Relaxed surfaces of NiN36B36 (C2/m)

Miller indices refer to the conventional cell with roughly a = 4.3 Å, b = 22.5 Å, c = 13.6 Å, beta = 96.1°. A slab's termination, or an adsorbate's site, needn't be the most stable one. Unless it was free, the lattice is the bulk crystal's, which may come from another functional.

A (001) slab (36 B, 36 N and 1 Ni atoms), relaxed in r2SCAN+rVV10:
73
Lattice="4.336 0 0 2.168 11.2656 0 0 0 24.1724" pbc="T T F"
N 0.003 0 6.984
B 2.894 0 6.984
B 0.726 1.252 6.988
N 2.172 1.252 6.984
B 2.894 2.503 6.988
N 4.339 2.503 6.984
B 0.726 3.755 6.989
N 2.171 3.755 6.987
B 2.894 5.007 6.991
N 4.339 5.007 6.989
N 2.171 6.259 6.989
B 5.062 6.259 6.991
B 2.894 7.51 6.989
N 4.339 7.51 6.987
N 2.171 8.762 6.984
B 5.062 8.762 6.988
B 2.894 10.014 6.988
N 4.34 10.014 6.984
B 0.028 0 10.246
N 2.901 0 10.19
N 0.732 1.262 10.212
N 2.905 2.517 10.237
B 4.348 2.512 10.237
N 5.073 8.749 10.237
B 2.18 8.754 10.237
N 2.9 10.004 10.212
B 2.173 1.273 10.256
N 0.736 3.759 10.268
B 2.181 3.763 10.265
N 2.905 5.01 10.285
B 4.349 5.008 10.283
B 2.181 6.258 10.283
N 5.073 6.256 10.285
N 2.904 7.507 10.268
B 4.349 7.503 10.265
B 4.341 9.993 10.256
Ni 2.909 0 12.086
B 1.453 0 13.926
B 3.644 1.273 13.916
B 1.47 2.512 13.935
N 2.913 2.517 13.936
N 0.745 3.759 13.904
B 3.636 3.763 13.908
B 1.468 5.008 13.89
N 2.913 5.01 13.887
B 3.636 6.258 13.89
N 5.081 6.256 13.887
B 1.468 7.503 13.908
N 2.913 7.507 13.904
N 5.081 8.749 13.936
B 3.638 8.754 13.935
B 5.812 9.993 13.916
N 2.916 0 13.983
N 0.749 1.262 13.96
N 2.917 10.004 13.96
N 1.478 0 17.189
B 2.924 0 17.188
B 0.756 1.252 17.185
N 3.646 1.252 17.188
N 1.478 2.503 17.188
B 2.924 2.503 17.184
B 0.756 3.755 17.183
N 3.646 3.755 17.185
N 1.478 5.007 17.183
B 2.924 5.007 17.181
N 3.646 6.259 17.183
B 5.092 6.259 17.181
N 1.478 7.51 17.185
B 2.924 7.51 17.183
N 3.646 8.762 17.188
B 5.092 8.762 17.184
B 2.924 10.014 17.185
N 5.814 10.014 17.188
